Relaxed structures from a DFT study of Mg on Sn's site in free-standing monolayer 1T-SnS2

They can include metastable forms and reference structures, such as a clean host or a free molecule. Learned potentials proposed many of the starting structures, and made any amorphous part.

A slab (MgS72Sn35, charge +2), relaxed in r2SCAN+rVV10:
108
Lattice="21.931 0 0 -10.9655 18.9928 0 0 0 19" pbc="T T F"
S 11.55 17.313 7.73
S 1.597 0.146 7.765
S 5.556 1.046 7.762
S 7.287 4.209 7.899
S 9.12 7.37 7.936
S 10.957 10.522 7.938
S 9.155 1.019 7.974
S 12.78 1.032 8.037
S 16.324 1.095 7.957
S 0.025 4.229 8.04
S 3.53 4.183 7.994
S 10.957 4.2 7.952
S 14.606 4.225 7.997
S 18.26 4.247 8.036
S -1.827 7.41 8.029
S 1.808 7.413 8.035
S 5.459 7.395 7.961
S 12.794 7.369 7.955
S 16.45 7.397 8.013
S 7.306 10.59 8.008
S 14.64 10.557 7.995
S 12.804 13.731 7.998
S -7.169 16.638 7.989
S 20.028 1.094 8.051
S -3.631 10.557 8.058
S 0.016 10.582 8.079
S 3.663 10.602 8.063
S -5.427 13.675 8.079
S -1.799 13.715 8.107
S 1.87 13.739 8.124
S -3.611 16.826 8.058
S 0.045 16.866 8.095
S 3.737 16.88 8.14
S 5.543 13.786 8.168
S 9.151 13.85 8.152
S 7.578 16.878 8.36
Sn -7.141 18.893 9.043
Sn 18.128 0.174 9.321
Sn 5.45 3.154 9.312
Sn 9.118 3.156 9.397
Sn 7.293 6.309 9.397
Sn 10.95 6.315 9.41
Sn 3.658 6.375 9.447
Sn 9.129 9.453 9.424
Sn 12.806 9.457 9.422
Sn 10.995 12.56 9.417
Sn -3.616 18.964 9.422
Sn 10.964 0 9.517
Sn 14.58 0.019 9.545
Mg -0.12 0.206 9.5
Sn -1.842 3.19 9.5
Sn 12.766 3.172 9.462
Sn 16.412 3.226 9.489
Sn 14.607 6.336 9.46
Sn -3.671 6.358 9.496
Sn -0.035 6.392 9.505
Sn -5.481 9.493 9.493
Sn -1.825 9.51 9.528
Sn 1.835 9.523 9.527
Sn 5.483 9.498 9.472
Sn -7.292 12.63 9.494
Sn -9.109 15.777 9.499
Sn -3.628 12.631 9.565
Sn 7.316 12.614 9.57
Sn 0.022 12.667 9.577
Sn 3.674 12.675 9.593
Sn -5.409 15.751 9.574
Sn -1.785 15.814 9.564
Sn 1.855 15.831 9.593
Sn 1.75 3.379 9.677
Sn 5.51 15.85 9.682
Sn 9.141 15.63 9.956
S 3.527 1.877 10.638
S 7.222 2.093 10.824
S -5.601 17.992 10.843
S 10.917 2.129 10.927
S 0.003 2.195 10.948
S 5.445 5.205 10.852
S 9.099 5.25 10.865
S 12.758 5.278 10.909
S 7.302 8.394 10.894
S 10.954 8.415 10.88
S 14.603 8.423 10.929
S 9.165 11.538 10.932
S 12.802 11.536 10.91
S 14.605 2.14 10.958
S 18.254 2.093 10.958
S -1.843 5.305 10.959
S 16.426 5.289 10.963
S 1.855 5.405 11.038
S -3.666 8.447 10.976
S 3.682 8.442 10.953
S 0.003 8.458 10.993
S -5.496 11.592 10.992
S -1.814 11.598 11.032
S 1.849 11.604 11.037
S 5.505 11.573 11.016
S 11.108 14.524 11.007
S -7.326 14.768 10.995
S -1.858 17.96 10.982
S 1.831 17.962 11.029
S 5.575 18.027 11.001
S -3.624 14.763 11.051
S 0.022 14.779 11.052
S 3.676 14.785 11.092
S 7.281 14.702 11.233
S 10.041 17.681 11.235
S -9.801 17.644 11.27

A slab (MgS72Sn35, charge +2), relaxed in r2SCAN+rVV10:
108
Lattice="21.931 0 0 -10.9655 18.9928 0 0 0 19" pbc="T T F"
S 20.075 1.197 7.767
S 18.167 4.374 7.815
S 12.812 1.061 7.943
S 14.597 4.235 7.926
S 16.41 7.446 7.949
S 16.563 1.049 7.971
S 9.11 1.052 7.986
S 3.632 4.228 7.995
S 7.28 4.203 7.986
S 10.945 4.222 7.965
S 0.067 4.323 7.981
S -1.84 7.448 7.957
S 1.844 7.415 8.016
S 5.485 7.393 7.987
S 9.129 7.383 7.996
S 12.774 7.398 7.985
S 7.318 10.539 8.021
S -3.669 10.578 7.987
S 0.009 10.573 7.986
S 3.666 10.56 7.998
S 14.606 10.556 8.024
S -5.495 13.723 8.04
S -1.829 13.73 7.995
S 1.842 13.724 7.981
S 5.507 13.711 8.011
S 0 16.882 7.97
S 3.689 16.876 7.972
S 5.358 0.984 8.141
S 10.964 10.551 8.055
S 9.145 13.675 8.1
S 12.811 13.68 8.117
S -3.682 16.88 8.055
S 7.357 16.867 8.063
S 10.992 16.731 8.241
S -7.329 16.922 8.184
S 0.09 1.116 8.38
Sn 19.934 3.426 9.213
Sn 9.148 3.163 9.447
Sn 12.784 3.169 9.413
Sn 16.405 3.183 9.367
Sn 14.595 6.343 9.424
Sn -3.719 6.44 9.399
Sn -1.841 9.565 9.445
Sn 1.841 15.835 9.437
Sn 0.025 18.987 9.426
Sn 3.654 18.983 9.412
Sn 5.512 3.156 9.469
Sn 7.322 6.332 9.456
Sn 10.96 6.325 9.452
Sn 3.701 6.444 9.481
Sn -0.038 6.478 9.452
Sn 5.499 9.524 9.475
Sn 9.139 9.48 9.501
Sn 12.783 9.481 9.501
Sn 16.427 9.52 9.467
Sn 1.836 9.564 9.47
Sn 7.31 12.63 9.516
Sn 14.627 12.614 9.537
Sn -3.645 12.666 9.473
Sn 0.011 12.691 9.452
Sn 3.667 12.68 9.462
Sn -1.8 15.824 9.471
Sn 5.486 15.806 9.479
Sn -3.59 18.972 9.511
Sn 1.899 3.531 9.587
Sn 10.964 12.619 9.582
Sn 9.125 15.742 9.606
Sn 12.814 15.713 9.647
Sn -5.441 15.757 9.554
Sn 7.286 18.911 9.568
Sn -7.123 18.804 9.846
Mg 10.997 18.308 10.122
S 0.041 1.916 10.349
S 18.39 2.195 10.777
S 3.524 2.127 10.899
S 7.305 2.108 10.946
S 10.979 2.102 10.893
S 14.65 2.114 10.862
S -1.842 5.299 10.854
S 5.446 5.261 10.922
S 9.123 5.252 10.919
S 12.799 5.254 10.897
S 16.462 5.269 10.853
S 7.289 8.408 10.943
S 14.63 8.41 10.934
S -3.651 8.457 10.916
S -0.017 8.504 10.937
S -1.812 11.628 10.933
S 1.83 11.639 10.936
S 0.026 14.787 10.926
S 3.648 14.785 10.931
S -1.764 17.94 10.941
S 1.841 17.952 10.894
S 5.417 17.958 10.948
S 1.797 5.439 11.047
S 10.959 8.395 10.953
S 3.656 8.483 10.955
S 12.806 11.549 11.014
S -5.449 11.582 10.965
S 5.463 11.597 10.957
S 9.116 11.551 11.006
S -7.24 14.692 11.042
S -3.601 14.749 10.976
S 7.259 14.718 11
S 10.962 14.69 11.115
S -5.286 17.875 11.137
S 8.914 17.851 11.131
S -8.905 17.802 11.233

A slab (MgS72Sn35), relaxed in r2SCAN+rVV10:
108
Lattice="21.931 0 0 -10.9655 18.9928 0 0 0 19" pbc="T T F"
S 16.3 1.109 7.841
S 20.047 1.062 7.841
S 1.893 1.065 7.856
S 5.628 1.112 7.88
S 18.262 4.238 7.927
S 0.006 4.268 7.863
S 10.972 16.741 7.944
S 9.157 1.047 8.042
S 12.762 1.045 8.024
S 3.676 4.24 7.963
S 7.328 4.231 8.01
S 10.958 4.209 8.016
S 14.595 4.231 7.973
S -1.825 7.428 7.951
S 1.837 7.426 7.97
S 5.486 7.39 8.012
S 9.13 7.362 8.01
S 12.789 7.364 7.991
S 16.445 7.393 7.975
S 7.296 10.537 8.017
S 10.961 10.489 7.973
S 14.631 10.542 7.997
S -3.657 10.585 8.011
S 0.005 10.591 8.018
S 3.662 10.58 8.03
S -5.496 13.741 8.049
S 5.497 13.735 8.05
S 9.115 13.677 8.007
S 12.815 13.678 8.005
S 3.672 16.878 8.043
S -1.832 13.74 8.059
S 1.834 13.737 8.059
S -7.409 16.876 8.074
S -3.676 16.884 8.061
S -0.003 16.887 8.075
S 7.414 16.873 8.057
Sn 3.763 0.136 9.149
Sn 18.162 0.138 9.115
Mg 0 0.047 9.168
Sn -1.78 3.137 9.336
Sn 1.782 3.138 9.354
Sn 5.478 3.202 9.444
Sn 16.451 3.204 9.4
Sn -3.638 6.335 9.408
Sn 0 6.328 9.396
Sn 3.638 6.335 9.445
Sn 10.967 12.568 9.42
Sn 7.323 0.006 9.493
Sn 10.964 0.004 9.527
Sn 14.604 0.006 9.463
Sn 9.137 3.167 9.496
Sn 12.792 3.167 9.473
Sn 7.3 6.328 9.487
Sn 10.965 6.32 9.479
Sn 14.63 6.328 9.45
Sn -5.48 9.495 9.456
Sn -1.826 9.506 9.459
Sn 1.827 9.506 9.473
Sn 5.48 9.496 9.486
Sn 9.124 9.463 9.469
Sn 12.807 9.462 9.454
Sn 14.599 12.648 9.488
Sn -3.668 12.673 9.508
Sn 0 12.671 9.518
Sn 3.668 12.674 9.516
Sn 7.334 12.65 9.496
Sn -5.53 15.835 9.528
Sn -1.84 15.829 9.536
Sn 1.84 15.829 9.528
Sn 5.531 15.837 9.514
Sn 9.274 15.776 9.503
Sn 12.662 15.77 9.511
S 3.629 2.044 10.821
S 18.294 2.044 10.787
S -0.005 2.125 10.759
S -1.833 5.263 10.836
S 5.609 18.018 10.846
S 7.283 2.117 10.936
S 14.655 2.119 10.9
S 1.82 5.263 10.856
S 5.461 5.264 10.938
S 12.807 5.269 10.933
S 16.469 5.262 10.896
S -3.656 8.436 10.907
S -0.005 8.429 10.905
S 3.651 8.441 10.935
S 10.97 8.418 10.931
S 14.635 8.413 10.924
S 9.139 11.536 10.934
S 12.796 11.53 10.927
S -5.499 11.605 10.95
S -5.612 18.01 10.874
S 10.973 2.119 10.969
S 9.136 5.27 10.954
S 7.301 8.418 10.953
S -1.836 11.606 10.96
S 1.833 11.61 10.967
S 5.501 11.615 10.965
S 10.964 14.512 10.972
S -7.374 14.794 10.964
S -3.685 14.788 10.99
S 0.002 14.78 10.993
S 3.688 14.797 10.984
S 7.376 14.808 10.958
S -1.85 17.947 10.994
S 1.857 17.951 10.98
S -9.911 17.719 11.159
S 9.92 17.724 11.154

A slab (MgS72Sn35), relaxed in r2SCAN+rVV10:
108
Lattice="21.931 0 0 -10.9655 18.9928 0 0 0 19" pbc="T T F"
S 20.218 1.125 7.77
S 16.386 1.02 7.861
S 2.001 1.143 7.868
S 12.714 1.084 7.924
S 14.595 4.232 7.937
S 0.033 4.284 7.881
S 18.277 4.274 7.87
S -1.823 7.443 7.935
S 5.523 1.054 8.024
S 9.142 1.051 8.035
S 7.317 4.219 8.007
S 10.953 4.226 7.994
S 3.684 4.256 7.978
S 1.838 7.423 7.961
S 5.485 7.384 7.987
S 9.139 7.374 7.993
S 12.785 7.397 7.99
S 16.43 7.43 7.955
S 7.298 10.504 7.97
S -3.664 10.599 7.996
S 0.002 10.598 8
S 3.648 10.566 7.998
S 10.966 10.558 8.008
S 14.601 10.595 8.014
S -5.497 13.748 8.034
S -1.822 13.749 8.043
S 5.458 13.721 8.022
S 9.119 13.662 7.981
S 7.248 16.819 7.957
S -7.345 16.88 8.023
S -3.649 16.892 8.05
S 1.835 13.754 8.058
S 12.752 13.771 8.071
S 0.028 16.892 8.076
S 3.719 16.882 8.115
S 10.801 16.909 8.162
Sn 18.42 0.139 9.006
Mg 0.208 0.155 9.232
Sn 14.501 0.087 9.293
Sn -1.765 3.188 9.318
Sn 16.474 3.229 9.333
Sn 1.816 3.138 9.394
Sn 12.782 3.201 9.436
Sn 0.005 6.342 9.395
Sn 3.644 6.319 9.447
Sn -3.644 6.363 9.376
Sn 14.627 6.363 9.429
Sn -1.834 9.519 9.442
Sn 7.305 12.568 9.428
Sn 9.069 15.719 9.45
Sn 3.605 0.025 9.461
Sn 7.286 0.013 9.51
Sn 10.931 0.009 9.507
Sn 5.463 3.165 9.47
Sn 9.122 3.171 9.483
Sn 7.301 6.321 9.467
Sn 10.965 6.335 9.463
Sn -5.49 9.532 9.452
Sn 1.818 9.495 9.451
Sn 5.466 9.462 9.455
Sn 9.146 9.471 9.456
Sn 12.791 9.514 9.47
Sn 3.65 12.64 9.496
Sn -7.336 12.708 9.502
Sn -3.675 12.689 9.493
Sn -0.01 12.673 9.503
Sn 10.959 12.665 9.502
Sn -1.849 15.838 9.525
Sn -5.528 15.859 9.503
Sn 5.531 15.75 9.563
Sn 1.829 15.823 9.563
Sn 12.723 15.921 9.555
S 18.255 2.086 10.688
S -0.052 2.13 10.794
S 14.682 2.073 10.825
S -1.853 5.286 10.823
S 3.646 2.145 10.927
S 11.003 2.125 10.934
S 1.804 5.273 10.87
S 5.484 5.284 10.931
S 9.153 5.28 10.937
S 12.825 5.27 10.913
S 16.454 5.28 10.852
S -3.665 8.446 10.888
S -0.015 8.441 10.895
S 3.64 8.429 10.919
S 7.312 8.431 10.923
S 10.976 8.424 10.933
S 14.623 8.448 10.918
S -5.497 11.616 10.946
S -1.84 11.611 10.944
S 5.479 11.559 10.928
S 9.132 11.552 10.927
S 7.338 14.58 10.946
S -9.161 18.006 10.92
S 1.926 17.992 10.946
S 7.319 2.133 10.961
S 1.822 11.601 10.95
S 12.777 11.609 10.962
S -7.34 14.787 10.974
S -3.676 14.786 10.971
S -0.005 14.783 10.997
S 3.67 14.76 11.004
S 10.88 14.785 10.995
S -5.497 17.962 10.954
S -1.813 17.953 10.989
S 8.05 17.852 11.112
S 5.965 17.676 11.23

A slab (MgS72Sn35), relaxed in r2SCAN+rVV10:
108
Lattice="21.931 0 0 -10.9655 18.9928 0 0 0 19" pbc="T T F"
S 9.92 15.318 7.675
S 9.359 13.375 7.934
S 5.472 1.031 8.235
S -0.015 4.249 8.235
S 3.647 4.22 8.232
S 7.306 4.204 8.242
S 1.828 7.405 8.21
S 5.496 7.383 8.2
S 9.158 7.359 8.241
S 7.351 10.537 8.162
S 0.005 10.57 8.231
S 3.671 10.571 8.191
S 1.827 13.748 8.226
S 5.494 13.775 8.192
S -3.661 16.872 8.245
S 1.801 1.065 8.251
S 9.129 1.053 8.265
S 12.775 1.072 8.308
S 16.386 1.115 8.319
S 20.057 1.085 8.304
S 10.967 4.214 8.29
S 14.609 4.23 8.324
S 18.258 4.233 8.311
S -1.83 7.403 8.252
S 12.818 7.358 8.306
S 16.446 7.382 8.302
S 11.055 10.462 8.258
S 14.645 10.526 8.307
S -3.648 10.555 8.276
S -5.463 13.699 8.302
S -1.821 13.722 8.256
S 12.891 13.737 8.34
S -7.364 16.797 8.284
S -0.018 16.901 8.26
S 3.599 16.93 8.258
S 7.185 17.017 8.301
Sn 5.483 9.484 9.646
Sn 7.275 12.628 9.604
Sn 3.566 0.006 9.665
Sn 7.277 0.006 9.712
Sn 10.942 0.013 9.749
Sn 1.793 3.147 9.706
Sn 5.447 3.15 9.699
Sn 9.115 3.161 9.732
Sn -3.638 6.33 9.749
Sn 0.008 6.328 9.702
Sn 3.649 6.327 9.673
Sn 7.3 6.313 9.693
Sn -1.806 9.491 9.716
Sn 1.838 9.497 9.673
Sn 9.16 9.461 9.68
Sn 11.053 12.581 9.717
Sn -3.62 12.654 9.745
Sn 0.015 12.666 9.702
Sn 3.654 12.676 9.653
Sn -5.442 15.831 9.733
Sn -1.823 15.835 9.721
Sn 1.808 15.85 9.72
Sn 5.418 15.9 9.696
Sn 14.601 0.036 9.789
Sn 18.261 0.112 9.756
Sn -1.802 3.163 9.752
Sn 12.779 3.171 9.785
Sn 16.441 3.195 9.798
Sn 10.964 6.312 9.755
Sn 14.628 6.316 9.789
Sn 12.823 9.44 9.779
Sn -5.448 9.471 9.761
Sn -7.244 12.601 9.782
Mg -0.016 0.28 9.856
Sn 9.014 16.042 9.876
Sn -8.951 15.715 9.963
S 3.68 8.466 11.129
S 7.307 8.459 11.13
S 1.861 11.616 11.142
S 5.507 11.623 11.102
S 9.122 11.615 11.085
S 7.347 14.72 11.08
S 10.914 14.76 11.092
S -9.231 17.872 11.075
S 3.644 2.096 11.173
S 7.28 2.111 11.181
S 10.929 2.114 11.224
S -1.823 5.32 11.196
S 1.858 5.316 11.151
S 5.477 5.283 11.154
S 9.111 5.28 11.192
S 12.772 5.282 11.249
S 10.946 8.434 11.213
S -3.626 8.451 11.213
S 0.031 8.458 11.163
S -5.436 11.579 11.238
S -1.79 11.607 11.19
S 12.806 11.585 11.239
S -3.627 14.772 11.203
S 0.012 14.77 11.182
S 3.672 14.765 11.156
S -5.526 17.935 11.155
S -1.86 17.936 11.189
S 1.798 17.935 11.217
S 5.456 17.951 11.233
S 9.165 18.022 11.194
S 14.592 2.131 11.265
S 18.259 2.158 11.267
S 0.011 2.292 11.271
S 16.449 5.302 11.254
S 14.639 8.438 11.25
S -7.19 14.691 11.325

A slab (MgS72Sn35), relaxed in r2SCAN+rVV10:
108
Lattice="21.931 0 0 -10.9655 18.9928 0 0 0 19" pbc="T T F"
S 9.141 1.046 8.022
S 12.796 1.045 8.027
S 16.449 1.049 8.041
S 1.864 1.077 8.005
S 5.488 1.051 8.024
S 20.051 1.081 8.019
S -0.005 4.234 8.019
S 3.653 4.229 8.026
S 7.304 4.218 8.015
S 10.967 4.214 8.008
S 14.63 4.216 8.021
S 18.278 4.224 8.036
S -1.826 7.396 8.042
S 1.825 7.398 8.041
S 5.475 7.394 8.026
S 9.132 7.392 8.01
S 12.799 7.39 8.01
S 16.456 7.39 8.026
S -3.649 10.555 8.05
S 7.302 10.559 8.031
S 10.965 10.562 8.023
S 14.628 10.556 8.026
S -5.474 13.713 8.041
S 9.131 13.719 8.042
S 12.797 13.716 8.035
S 10.96 16.827 8.017
S -7.301 16.873 8.017
S -3.647 16.875 8.038
S 3.649 16.875 8.049
S 7.298 16.877 8.035
S 0 10.558 8.062
S 3.648 10.557 8.054
S -1.822 13.713 8.06
S 1.822 13.714 8.064
S 5.473 13.715 8.05
S 0.001 16.874 8.05
Mg -0.002 0.001 9.504
Sn 3.597 0.003 9.482
Sn 7.298 0.002 9.493
Sn 10.965 0 9.499
Sn 14.633 -0.001 9.506
Sn -1.799 3.116 9.504
Sn 1.8 3.115 9.483
Sn 5.467 3.157 9.492
Sn 9.133 3.163 9.477
Sn 12.798 3.163 9.481
Sn 16.465 3.156 9.507
Sn -3.649 6.321 9.501
Sn 0 6.311 9.495
Sn 3.65 6.32 9.497
Sn 7.305 6.328 9.48
Sn 10.965 6.331 9.463
Sn 14.625 6.328 9.482
Sn -5.483 9.497 9.5
Sn -1.828 9.491 9.519
Sn 1.827 9.491 9.522
Sn 5.482 9.497 9.504
Sn 9.137 9.503 9.484
Sn 12.792 9.502 9.483
Sn -7.317 12.672 9.5
Sn -3.66 12.665 9.518
Sn 0 12.662 9.54
Sn 3.659 12.665 9.525
Sn 7.315 12.674 9.509
Sn 10.964 12.682 9.507
Sn -5.5 15.838 9.492
Sn -1.833 15.831 9.518
Sn 1.832 15.83 9.523
Sn 5.498 15.836 9.508
Sn -9.167 15.876 9.498
Sn 9.164 15.879 9.513
Sn 7.367 18.991 9.517
S 10.964 2.119 10.949
S 9.143 5.278 10.939
S 12.787 5.279 10.94
S 10.966 8.435 10.942
S 3.666 2.116 10.964
S 7.316 2.118 10.951
S 14.612 2.119 10.961
S 18.266 2.12 10.983
S 0.007 2.167 10.984
S -1.832 5.277 10.967
S 1.832 5.271 10.96
S 5.492 5.276 10.954
S 16.439 5.28 10.959
S -3.663 8.437 10.975
S -0.001 8.43 10.98
S 3.662 8.434 10.976
S 7.317 8.436 10.953
S 14.614 8.438 10.951
S -5.491 11.603 10.975
S -1.835 11.603 10.991
S 1.832 11.602 10.995
S 5.489 11.6 10.981
S 9.141 11.596 10.963
S 12.791 11.597 10.96
S -7.312 14.769 10.964
S -3.665 14.778 10.978
S -0.003 14.78 10.992
S 3.661 14.776 10.987
S 7.312 14.767 10.975
S 10.969 14.76 10.981
S -9.085 17.913 10.982
S -5.484 17.944 10.957
S -1.831 17.948 10.972
S 1.824 17.948 10.977
S 5.477 17.943 10.975
S 9.1 17.915 10.993

A slab (MgS72Sn35, net moment 2 μB), relaxed in r2SCAN+rVV10:
108
Lattice="21.931 0 0 -10.9655 18.9928 0 0 0 19" pbc="T T F"
S 12.798 1.049 7.941
S 16.453 1.053 7.918
S 14.639 4.216 7.946
S 7.304 16.833 7.942
S 3.644 16.874 7.94
S 5.462 1.051 8.029
S 9.132 1.054 7.968
S 20.103 1.131 7.967
S 0.006 4.239 8.027
S 3.652 4.231 8.032
S 7.302 4.216 7.989
S 10.968 4.218 7.956
S 18.321 4.199 7.991
S -1.819 7.392 7.983
S 1.828 7.392 7.994
S 5.48 7.383 7.99
S 9.138 7.384 7.975
S 12.799 7.389 7.963
S 16.461 7.388 7.964
S 3.652 10.546 7.975
S 7.306 10.533 7.977
S -3.663 10.564 7.973
S -0.004 10.555 7.972
S 10.969 10.559 7.994
S 14.61 10.577 7.988
S -5.508 13.737 8.006
S -1.843 13.722 7.971
S 1.819 13.713 7.959
S 5.478 13.695 7.964
S 9.133 13.668 7.984
S -3.682 16.885 7.989
S -0.012 16.882 7.957
S 1.858 1.102 8.065
S 12.761 13.796 8.073
S -7.371 16.885 8.071
S 10.884 16.976 8.209
Sn 7.345 18.988 9.348
Sn 10.969 0 9.421
Sn 9.139 3.165 9.435
Sn 12.804 3.161 9.405
Sn 16.474 3.154 9.412
Sn -3.64 6.338 9.446
Sn 10.972 6.324 9.426
Sn 14.631 6.323 9.415
Sn -5.483 9.504 9.438
Sn -1.831 9.502 9.438
Sn 1.824 9.496 9.445
Sn 5.477 9.483 9.449
Sn 9.14 9.484 9.448
Sn 12.796 9.49 9.445
Sn 7.289 12.623 9.446
Sn -3.666 12.671 9.446
Sn -0.01 12.665 9.431
Sn 3.644 12.655 9.43
Sn -1.841 15.833 9.432
Sn 1.817 15.826 9.415
Sn 5.466 15.821 9.405
Sn 3.667 18.986 9.402
Sn 3.619 0.011 9.544
Sn 7.306 0.006 9.457
Sn -1.771 3.163 9.543
Sn 1.817 3.16 9.525
Sn 5.474 3.167 9.482
Sn 0.009 6.334 9.473
Sn 3.656 6.331 9.473
Sn 7.311 6.325 9.451
Sn 10.971 12.65 9.491
Sn -7.319 12.679 9.483
Sn 9.08 15.72 9.452
Sn -5.503 15.844 9.484
Mg 0.188 0.141 9.69
Sn -9.153 15.881 9.65
S 9.186 17.901 10.768
S 7.336 2.117 10.922
S 10.987 2.108 10.883
S 14.637 2.099 10.866
S 18.269 2.064 10.898
S -1.85 5.321 10.943
S 5.505 5.289 10.938
S 9.159 5.273 10.902
S 12.81 5.263 10.882
S 16.453 5.262 10.886
S 7.317 8.438 10.914
S 10.975 8.427 10.906
S 14.629 8.427 10.895
S -3.664 8.454 10.905
S -0.007 8.462 10.918
S 3.657 8.457 10.922
S -5.481 11.601 10.92
S -1.833 11.614 10.904
S 1.819 11.616 10.901
S 5.467 11.598 10.91
S 9.123 11.587 10.923
S 12.797 11.584 10.938
S 7.267 14.74 10.913
S -3.652 14.775 10.919
S -0.004 14.778 10.892
S 3.648 14.776 10.883
S -1.808 17.939 10.901
S 1.845 17.938 10.877
S 5.518 17.936 10.851
S 3.684 2.14 10.993
S 0.003 2.232 11.031
S 1.843 5.319 10.952
S -7.284 14.741 10.995
S 10.906 14.733 10.988
S -5.443 17.944 10.952
S -9.037 17.928 11.082

A slab (MgS72Sn35, charge +1, net moment 1 μB), relaxed in r2SCAN+rVV10:
108
Lattice="21.931 0 0 -10.9655 18.9928 0 0 0 19" pbc="T T F"
S 5.675 1.131 7.617
S 1.921 1.059 7.731
S 12.803 13.556 7.663
S -7.36 16.895 7.749
S 12.815 1.047 7.841
S 20.038 1.044 7.828
S 9.211 1.056 7.794
S 16.404 1.065 7.81
S 0.004 4.21 7.776
S 3.698 4.238 7.772
S 7.368 4.245 7.791
S 11.005 4.215 7.829
S 14.638 4.212 7.846
S 18.278 4.214 7.837
S -1.817 7.382 7.818
S 1.84 7.387 7.804
S 5.511 7.387 7.818
S 9.165 7.373 7.829
S 12.817 7.359 7.831
S 16.466 7.366 7.835
S -3.645 10.543 7.823
S 3.668 10.548 7.828
S 7.326 10.533 7.829
S 10.971 10.501 7.808
S 14.648 10.502 7.799
S 0.01 10.551 7.826
S -5.479 13.704 7.779
S -1.817 13.712 7.818
S 1.84 13.712 7.837
S 5.493 13.708 7.833
S 9.144 13.69 7.816
S -3.633 16.881 7.772
S 0.023 16.878 7.834
S 3.675 16.874 7.849
S 7.345 16.875 7.857
S 10.978 16.891 7.905
Sn 3.866 0.148 8.913
Mg 0.045 0.14 8.999
Sn 12.758 15.599 8.999
Sn 7.386 0.006 9.216
Sn 18.227 0.053 9.207
Sn 1.854 3.163 9.209
Sn 5.537 3.218 9.225
Sn 14.648 12.604 9.231
Sn -5.469 15.823 9.21
Sn -1.81 3.141 9.273
Sn 9.179 3.168 9.276
Sn 12.818 3.157 9.314
Sn 16.461 3.172 9.316
Sn -3.632 6.32 9.297
Sn 0.017 6.315 9.266
Sn 3.671 6.338 9.264
Sn 7.337 6.334 9.291
Sn 10.99 6.317 9.306
Sn 14.645 6.316 9.312
Sn -5.458 9.471 9.291
Sn -1.808 9.484 9.29
Sn 1.838 9.486 9.287
Sn 5.49 9.485 9.294
Sn 9.146 9.464 9.3
Sn 12.815 9.459 9.282
Sn 0.014 12.65 9.299
Sn 3.663 12.648 9.303
Sn 7.307 12.63 9.292
Sn 10.951 12.581 9.261
Sn -3.637 12.651 9.276
Sn -1.809 15.815 9.277
Sn 1.843 15.812 9.308
Sn 5.495 15.806 9.309
Sn 9.164 15.771 9.287
Sn 0.034 18.987 9.301
Sn 3.659 18.985 9.312
S 3.701 2.031 10.62
S -7.383 14.842 10.624
S -5.572 17.983 10.59
S 7.315 2.094 10.693
S 0.056 2.196 10.725
S -1.803 5.263 10.742
S 1.867 5.255 10.711
S 5.5 5.258 10.738
S 0.018 8.423 10.748
S -5.484 11.627 10.739
S 12.819 11.602 10.713
S 11.059 14.725 10.693
S -3.684 14.79 10.721
S -1.843 17.93 10.739
S 10.976 2.099 10.767
S 14.641 2.097 10.781
S 18.297 2.078 10.763
S 9.154 5.26 10.759
S 12.812 5.267 10.779
S 16.472 5.269 10.783
S -3.637 8.442 10.763
S 3.669 8.427 10.752
S 7.322 8.427 10.767
S 10.988 8.433 10.764
S 14.641 8.439 10.765
S -1.825 11.606 10.756
S 1.837 11.594 10.765
S 5.494 11.588 10.767
S 9.154 11.584 10.76
S 7.325 14.729 10.766
S -0.003 14.766 10.763
S 3.67 14.76 10.776
S 1.842 17.922 10.781
S 5.538 17.933 10.755
S 8.993 17.684 11.085
S 10.861 18.366 11.383
